Relaxed surfaces of Cu3RuO6 (R-3)

Miller indices refer to the conventional cell with roughly a = 8.8 Å, c = 9.3 Å. A slab's termination, or an adsorbate's site, needn't be the most stable one. Unless it was free, the lattice is the bulk crystal's, which may come from another functional.

A (10-11) slab (12 Cu, 24 O and 4 Ru atoms, net moment 0.1 μB), relaxed in r2SCAN with the first 15 atoms held:
40
Lattice="5.8917 0 0 -0.5904 5.862 0 0 0 25.7825" pbc="T T F"
Cu 3.177 5.619 10.769
Ru 1.175 1.299 11.012
Cu 4.473 2.84 11.254
O 5.334 0.519 11.507
O 0.425 2.964 11.732
O 2.768 4.449 12.217
Cu 0.913 4.588 12.571
O 1.777 0.607 12.747
O 4.149 2.285 13.036
Cu 5.273 0.788 13.395
O 5.202 4.837 13.573
Ru 3.53 3.903 13.925
O 1.858 2.969 14.276
Cu 2.378 1.157 14.454
O 2.911 5.522 14.814
O 4.666 5.478 6.847
O 4.433 2.596 7.318
Cu 5.593 1.127 7.95
Ru 4.091 4.309 8.023
O 2.361 3.639 8.199
Cu 3.082 1.871 8.618
O 4.045 0.266 8.956
O 0.73 1.957 9.194
Cu 0.872 3.883 9.379
O 4.856 3.989 9.682
O 1.301 5.513 10.251
O 2.848 2.136 10.557
O 0.027 1.326 15.081
Cu 0.234 3.158 15.267
O 4.313 3.352 15.609
O 0.73 4.752 16.097
O 2.155 1.37 16.454
Cu 2.745 4.753 16.498
Ru 0.561 0.491 17.008
O 4.591 0.213 17.162
Cu 3.773 1.974 17.32
O -0.114 2.168 17.833
O 2.729 3.536 17.909
Cu 0.894 3.65 18.229
O 0.533 5.521 18.48

A (2-1-13) slab (30 Cu, 60 O and 10 Ru atoms, net moment 1 μB), relaxed in r2SCAN with the first 35 atoms held:
100
Lattice="5.8917 0 0 -0.5904 13.6794 0 0 0 26.6421" pbc="T T F"
O 4.882 6.316 11.131
O 5.334 2.432 11.183
O 3.502 8.622 11.312
Cu 1.503 0.357 11.382
Cu 2.378 10.13 11.625
Cu 4.473 4.64 11.943
O 1.333 7.452 12.203
O 1.858 11.845 12.235
O 1.777 1.983 12.342
O -0.018 10.018 12.288
Ru 3.53 12.84 12.315
O 5.793 0.156 12.395
O 0.425 4.549 12.427
Cu 3.177 7.361 12.688
Cu 5.273 1.871 13.006
Cu 0.256 11.644 13.249
O 4.149 3.379 13.318
O 2.316 9.569 13.448
O 2.768 5.685 13.499
Ru 0.584 8.652 13.563
O 4.292 11.62 13.628
O 4.744 7.736 13.679
O 3.502 0.246 13.809
Cu 0.913 5.661 13.878
Cu 2.378 1.754 14.121
Cu 3.883 9.944 14.439
O 1.858 3.47 14.732
O 0.743 12.756 14.699
O -0.018 1.642 14.785
Ru 3.53 4.465 14.812
O 1.187 7.287 14.838
O 5.202 5.459 14.891
O -0.165 9.853 14.924
Cu 2.587 12.665 15.184
Cu 4.682 7.175 15.502
O 5.012 2.03 5.815
O 2.483 1.665 7.013
Ru 4.148 2.171 7.244
O 0.683 8 7.252
O 0.484 13.067 7.309
O 1.645 5.035 7.39
O 1.796 10.388 7.403
Cu 0.471 6.305 7.591
O 4.038 3.753 7.934
Cu 3.548 10.574 8.088
O 2.917 12.39 8.325
Cu 1.46 0.883 8.395
O 4.715 6.341 8.43
O 4.958 1.151 8.467
Ru 1.077 11.836 8.495
O 3.393 8.723 8.589
Cu 1.101 9.075 8.595
O 5.288 10.81 8.665
Cu 2.514 4.653 8.935
Cu 4.259 13.111 9.424
O 1.917 2.272 9.586
O 2.434 6.525 9.738
Ru 4.073 7.469 9.676
O 0.296 13.263 9.767
O 0.658 4.678 9.851
O -0.096 8.402 9.87
O 1.586 10.385 9.901
Cu 3.598 2.223 10.517
Cu 5.301 10.237 10.526
Cu 0.821 6.417 10.706
O 3.036 4.071 10.792
O 4.162 11.775 10.831
O 3.359 0.343 10.93
Ru 1.107 3.364 11.091
Cu 0.227 3.329 15.765
Ru 0.435 0.222 15.936
O 3.588 8.681 15.88
O 2.282 10.99 16.045
O 2.241 1.038 16.092
O 4.163 12.982 16.132
O 4.265 3.365 16.212
Cu 0.385 10.967 16.349
O 2.924 5.586 16.367
Cu 2.019 7.215 16.537
O -0.274 6.866 17.278
Ru 2.99 9.854 17.404
O 0.112 1.398 17.451
O 0.697 4.143 17.549
O 1.405 8.779 17.475
O 0.423 12.57 17.476
Cu 3.206 4.227 17.647
O 4.909 10.451 17.568
Cu 1.846 1.907 17.819
Cu 5.504 8.653 17.955
Cu 2.01 12.964 18.322
Cu 4.486 1.56 18.409
Cu 4.506 12.124 18.354
Ru -0.036 5.496 18.458
O 3.772 8.447 18.62
O 2.752 11.161 18.715
O 3.136 2.742 18.757
Cu 2.8 6.933 18.974
O 4.189 5.419 19.107
O 3.579 13.559 19.092
O 1.245 6.121 19.528

A (21-31) slab (24 Cu, 48 O and 8 Ru atoms, net moment 2.5 μB), relaxed in r2SCAN with the first 31 atoms held:
80
Lattice="5.8917 0 0 -1.7712 12.5104 0 0 0 25.2681" pbc="T T F"
O 0.425 9.74 10.602
Cu 0.913 11.568 10.589
Ru 1.175 7.931 10.741
Cu 1.436 4.295 10.893
O 1.924 6.122 10.879
Cu 3.559 2.086 11.123
O -0.419 4.583 11.141
Cu 3.767 6.454 11.244
O -0.689 12.255 11.36
O -0.557 7.472 11.542
O 1.163 2.548 11.612
O 4.683 0.928 12.139
O 4.149 9.746 12.072
Ru 3.53 11.593 12.106
O 1.777 8.127 12.599
O 3.497 3.203 12.669
O 1.858 10.93 12.852
Cu 5.064 4.221 12.967
O 3.359 6.092 13.071
Cu -0.619 8.589 13.088
O 1.016 4.553 13.332
Cu 1.503 6.38 13.318
Ru 1.765 2.744 13.47
O 2.514 0.935 13.609
Cu 0.256 11.617 13.622
Cu 2.378 9.409 13.853
O -1.6 11.905 13.87
Cu 4.358 1.266 13.974
O -0.099 7.068 14.089
O 0.033 2.284 14.271
O -0.018 9.871 14.342
O 3.715 1.088 7.034
O 1.273 1.948 7.322
O 2.543 8.979 7.471
O 1.398 11.131 7.527
O -1.298 12.13 7.488
Cu 5.416 1.356 7.645
Ru 2.273 0.294 7.719
O 3.731 3.994 7.687
Cu 3.484 10.599 7.704
Cu 1.966 3.58 7.809
Cu 0.834 9.439 8.038
O 0.416 4.401 8.386
Cu 3.284 7.599 8.427
O -0.987 9.603 8.432
Cu 0.072 6.172 8.519
O 0.739 7.775 8.813
Ru 4.599 4.084 9.315
O 4.17 6.143 9.312
O 5.081 2.195 9.41
O 2.422 0.645 9.47
O 2.958 3.541 10.12
O 2.93 8.448 10.093
Cu 4.505 9.494 10.269
O 2.79 11.45 10.355
Cu 0.396 1.239 10.488
O 4.67 4.584 14.786
O 3.496 8.234 14.831
Ru 4.194 6.435 14.881
O 2.408 2.84 15.303
O 2.238 10.538 15.353
Cu 0.016 3.536 15.723
Cu 3.899 11.287 15.665
Cu 1.981 1.111 15.943
O 4.003 0.833 15.956
O 2.678 5.973 16.058
O -0.34 11.894 16.281
Cu 0.925 6.499 16.447
Ru 0.506 10.078 16.363
Cu 2.602 4.172 16.638
O -0.868 6.697 16.564
O 1.34 8.268 16.571
Cu 3.153 8.681 16.642
O 0.78 4.736 16.889
O -1.21 9.679 16.887
O 0.472 2.022 16.955
Ru 4.682 1.571 17.48
O 3.796 3.105 17.664
O 1.425 10.474 17.753
O 4.654 0.563 18.815

A (11-23) slab (30 Cu, 60 O and 10 Ru atoms, net moment 4.5 μB), relaxed in r2SCAN with the first 36 atoms held:
100
Lattice="5.8917 0 0 0.5904 13.6794 0 0 0 26.8167" pbc="T T F"
O 4.739 0.749 11.202
O 0.491 6.932 11.161
O 5.925 9.501 11.393
O 1.163 12.172 11.479
Ru 1.765 10.331 11.798
O 2.367 8.49 12.117
O 3.497 11.161 12.203
O 2.448 0.05 12.435
O 4.092 6.234 12.394
O 1.924 4.768 12.499
O 3.359 2.579 12.616
Cu 5.863 8.033 12.611
Cu 1.503 2.351 12.92
Cu 3.767 4.426 12.854
Ru 4.12 0.839 13.046
Cu 5.064 10.932 13.238
Cu 1.436 13.007 13.172
Cu 2.968 7.325 13.481
O 5.473 12.779 13.477
O 1.016 10.59 13.594
O 5.793 1.628 13.658
O 4.739 9.124 13.698
O 5.334 4.197 13.89
O 0.572 6.868 13.975
Ru 1.175 5.027 14.294
O 1.777 3.186 14.614
O 2.907 5.857 14.699
O 3.502 0.93 14.89
O 2.448 8.426 14.931
O 1.924 13.143 14.995
Cu 5.273 2.729 15.108
O 3.359 10.955 15.112
Cu 1.503 10.727 15.416
Cu 3.767 12.801 15.351
Ru 4.12 9.215 15.543
Cu 0.846 7.703 15.669
O 4.583 3.235 7.464
O 3.997 8.223 7.549
O 3.547 10.881 7.506
O 2.522 1.666 7.58
O 4.568 13.165 7.582
O 6.228 9.831 7.741
Cu 4.373 1.365 7.788
Cu 5.768 4.516 8.063
Cu 5.709 8.05 8.132
Cu 2.593 9.336 8.067
Ru 5.328 11.421 8.105
Cu 2.847 12.589 8.106
O 1.06 12.296 8.529
Cu 3.454 4.164 8.613
O 1.582 7.815 8.585
O 5.372 6.243 8.666
O 5.925 1.198 8.856
O 1.375 3.789 8.851
Ru 1.81 1.866 9.253
O 2.325 0.076 9.645
O 3.416 2.734 9.916
O 3.019 5.45 9.899
O 4.817 11.51 9.891
O 2.501 10.156 10.037
O 3.894 7.924 10.135
Cu 0.598 13.358 10.09
Cu 2.01 7.73 10.402
Cu 4.329 9.745 10.434
Ru 4.664 6.208 10.53
Cu 1.457 4.637 10.66
Cu 5.064 2.536 10.756
O 5.451 4.414 10.821
Cu 3.582 12.626 10.996
O 0.978 2.261 11.103
Cu 4.509 5.653 15.71
Cu 2.315 1.997 16.016
O 0.49 5.299 16.109
O 4.873 7.484 16.072
O 5.815 9.964 16.148
O 4.119 3.821 16.185
O 5.347 12.597 16.279
O 0.076 1.563 16.433
Ru 1.109 13.412 16.842
O 1.609 11.578 17.17
O 2.283 0.507 17.282
O 3.628 9.444 17.434
Cu 5.016 11.078 17.403
O 1.481 7.846 17.465
O 1.946 3.146 17.608
O 2.989 5.671 17.947
Cu 3.414 7.596 17.89
Ru 3.702 3.883 17.977
Cu 1.073 5.337 18.016
Cu 0.189 2.579 18.078
Cu 3.83 0.226 18.297
O 4.304 2.093 18.52
O 6.271 13.606 18.529
O 5.414 4.382 18.641
Cu 2.589 10.89 18.604
O 4.062 12.055 18.639
O 4.827 7.942 19.134
Ru 0.676 8.053 19.113
O 1.432 9.627 19.471
O 1.23 6.496 19.693

A (10-14) slab (30 Cu, 60 O and 10 Ru atoms, net moment 2.1 μB), relaxed in r2SCAN:
100
Lattice="8.7396 0 0 0 10.5401 0 0 0 26.1203" pbc="T T F"
O 5.266 3.641 6.781
O 4.859 8.703 7.391
O 2.784 4.707 7.776
O 2.674 0.057 7.968
O 5.254 0.939 8.016
O 4.725 6.162 7.953
Ru 4.536 4.291 8.11
Cu 2.733 6.457 8.422
Cu 5.874 7.573 8.52
Ru 4.386 10.027 8.5
Cu 2.087 1.803 8.876
Cu 7.584 10.528 8.918
O 3.717 2.83 9.106
O 2.929 8.195 9.087
Cu 1.647 9.467 9.122
O 0.65 0.503 9.191
O 6.26 9.311 9.284
O 1.016 5.796 9.417
O 5.852 4.264 9.583
O 7.216 1.77 9.681
O 6.996 6.723 9.746
Cu 5.332 2.053 9.798
Cu 7.705 3.707 9.843
O 0.805 3.017 9.951
O 4.029 10.512 10.188
O 3.495 5.659 10.345
O 0.555 8.504 10.26
Cu 2.09 4.388 10.419
Cu 5.572 5.823 10.772
Ru 8.729 6.612 10.76
Ru 0.01 1.402 10.942
Cu 3.057 7.312 11.011
Cu 6.7 8.815 11.118
O 8.026 4.911 11.323
O 5.09 7.706 11.419
O 7.999 10.301 11.559
O 5.208 2.187 11.704
O 1.612 1.115 11.9
O 1.526 6.556 11.9
Cu 3.462 0.563 11.981
O 2.768 8.884 11.953
O 2.718 3.574 12.057
Cu 0.863 9.242 12.063
O 7.782 7.637 12.187
O 7.894 2.279 12.37
O 5.253 4.923 12.476
O 5.082 10.25 12.499
Cu 6.427 1.061 12.781
Cu 7.257 4.04 12.89
Ru 4.37 3.297 13.06
Ru 4.37 8.567 13.06
Cu 1.483 2.553 13.23
Cu 2.313 5.532 13.339
O 3.487 1.67 13.644
O 3.658 6.884 13.621
O 0.846 4.315 13.75
O 0.957 9.497 13.933
O 6.022 3.02 14.063
Cu 5.278 6.031 14.139
Cu 7.876 7.891 14.057
O 7.213 0.037 14.221
O 7.127 5.479 14.221
O 5.972 8.25 14.168
O 3.532 4.406 14.416
O 0.74 6.833 14.561
O 3.65 9.427 14.701
O 0.713 1.683 14.798
Cu 2.039 8.319 15.002
Cu 5.683 9.822 15.109
Ru 8.73 5.192 15.178
Cu 3.168 0.77 15.348
Ru 0.01 10.521 15.361
Cu 6.649 2.206 15.701
O 5.244 0.935 15.775
O 4.71 6.622 15.932
O 8.184 8.63 15.861
O 7.935 3.577 16.169
Cu 1.034 2.887 16.277
Cu 3.407 4.541 16.322
O 1.523 4.823 16.44
O 1.743 10.411 16.375
O 2.887 2.33 16.537
O 7.724 0.797 16.703
O 2.48 7.822 16.836
O 8.089 6.09 16.93
O 5.023 3.764 17.015
Cu 7.093 7.667 16.998
O 5.81 8.939 17.033
Cu 6.652 4.791 17.245
Cu 1.156 6.605 17.202
Ru 4.353 7.107 17.62
Cu 2.865 9.56 17.6
Cu 6.007 0.136 17.698
Ru 4.204 2.302 18.01
O 3.486 5.654 18.105
O 4.014 0.431 18.167
O 6.066 6.536 18.152
O 5.956 1.887 18.344
O 3.88 8.431 18.729
O 3.474 2.953 19.339

A (10-11) slab (24 Cu, 48 O and 8 Ru atoms, net moment 1 μB), relaxed in r2SCAN with the first 30 atoms held:
80
Lattice="5.8917 0 0 1.1808 11.7241 0 0 0 26.0711" pbc="T T F"
Cu 0.562 1.485 11.058
Cu 1.152 7.347 11.058
Ru 2.355 3.91 11.3
Ru 2.946 9.772 11.3
Cu 3.559 0.474 11.543
Cu 4.149 6.336 11.543
O 1.753 5.712 11.795
O 2.344 11.574 11.795
O 4.087 4.489 12.02
O 4.678 10.351 12.02
O 5.33 2.009 12.506
O 5.92 7.871 12.506
Cu 5.654 3.841 12.859
Cu 6.245 9.703 12.859
O 1.606 3.38 13.036
O 2.197 9.242 13.036
O 3.039 0.852 13.324
O 3.629 6.714 13.324
Cu 2.027 5.746 13.684
Cu 2.617 11.608 13.684
O 6.063 5.41 13.862
O 6.653 11.272 13.862
Ru 4.711 1.306 14.213
Ru 5.301 7.168 14.213
O 3.949 3.063 14.565
O 4.54 8.925 14.565
Cu 2.094 2.727 14.743
Cu 2.684 8.589 14.743
O 0.491 1.759 15.102
O 1.082 7.621 15.102
O 0.191 0.045 7.091
O 0.99 5.885 7.164
O 4.17 5.965 7.429
O 3.274 0.491 7.623
O 2.211 9.275 7.607
Cu 3.085 10.883 7.713
Ru 5.645 6.558 8.238
Ru 5.089 0.723 8.345
Cu 2.496 5.563 8.294
O 5.266 8.281 8.363
O 4.52 2.459 8.532
Cu 2.676 1.778 8.94
Cu 2.873 8.432 9.023
O 0.954 1.078 9.264
O 1.658 7.024 9.25
O 3.714 10.079 9.423
O 3.069 4.35 9.527
Cu 5.605 9.736 9.555
Cu 4.94 3.941 9.698
O 5.278 5.848 9.923
O 5.843 11.615 9.95
O 0.633 3.346 10.54
O 1.213 9.221 10.586
O 3.596 8.002 10.749
O 2.984 2.145 10.822
O 2.528 5.064 15.381
Cu 4.997 10.468 15.524
Cu 4.327 4.675 15.56
O 2.765 10.551 15.572
O 3.943 0.573 15.833
O 4.667 6.487 15.899
O 5.916 4.057 16.368
O 2.335 2.908 16.759
Cu 6.128 7.698 16.841
Cu 5.845 2.167 16.856
O 6.231 9.748 16.896
Ru 1.688 4.583 17.289
Ru 2.102 10.61 17.254
O 1.536 6.466 17.471
Cu 3.406 1.235 17.612
O 0.181 0.414 17.689
Cu 3.229 7.088 17.936
O 3.798 11.312 18.024
O 2.701 9.063 18.106
Cu 4.611 9.601 18.089
O 3.387 5.155 18.164
O 4.644 2.441 18.254
O 4.943 7.794 18.299
Cu 4.885 4.239 18.583
O 0.843 4.192 18.818

A (02-21) slab (18 Cu, 36 O and 6 Ru atoms, net moment 1.4 μB), relaxed in r2SCAN with the first 22 atoms held:
60
Lattice="7.9036 0 0 -3.0716 7.2823 0 0 0 24.5792" pbc="T T F"
Cu 2.704 5.145 10.378
O -0.331 2.227 10.706
Ru 7.464 0.292 11.018
O 4.737 2.838 11.039
O -0.785 5.029 10.997
O 4.282 5.64 11.33
Cu 1.248 2.721 11.658
O 5.723 0.353 11.924
Cu 4.107 1.334 12.003
O 1.814 5.157 12.064
Cu 5.094 4.228 12.294
O -0.107 7.168 12.486
O 2.779 2.486 12.744
O 0.293 0.72 12.788
Ru 0 5.244 12.766
O 0.107 3.32 13.046
Cu 2.81 6.26 13.238
Cu 6.868 1.873 13.529
O -1.814 5.331 13.468
O 5.252 2.853 13.607
Cu 1.824 0.485 13.874
O 3.621 4.849 14.201
O 0.186 4.821 6.173
O 1.243 7.081 7.148
Ru 0.038 5.772 7.519
O -1.432 7.059 7.646
O 2.967 2.272 7.757
Cu 5.404 0.577 8.328
O -1.391 4.812 8.396
O 5.716 2.482 8.565
Cu 5.081 5.94 8.556
Cu 1.832 1.276 8.791
O 3.797 4.616 8.939
O 1.023 5.364 9.067
O 3.851 7.234 9.159
Ru 3.97 2.76 9.258
O 4.075 0.771 9.749
Cu -1.071 3.551 9.695
O 2.079 2.699 9.968
O 1.296 0.179 10.194
Cu -0.038 6.553 10.229
Ru 3.526 3.003 14.456
O 0.68 5.67 14.528
O 6.197 0.355 14.569
O 3.178 1.122 15.087
Cu 5.311 5.216 15.21
O 0.91 0.005 15.558
O 1.86 3.358 15.59
Cu 0.284 4.361 15.878
Cu 1.003 7.022 15.98
Ru 6.964 0.277 16.229
Cu 1.57 1.627 16.165
O 4.141 3.271 16.35
O -1.42 4.379 16.383
Cu 5.824 2.691 16.781
Cu 2.818 4.55 16.782
O 4.113 5.906 16.84
O -0.268 1.888 16.907
O 5.324 0.829 17.029
O 1.285 5.52 17.078
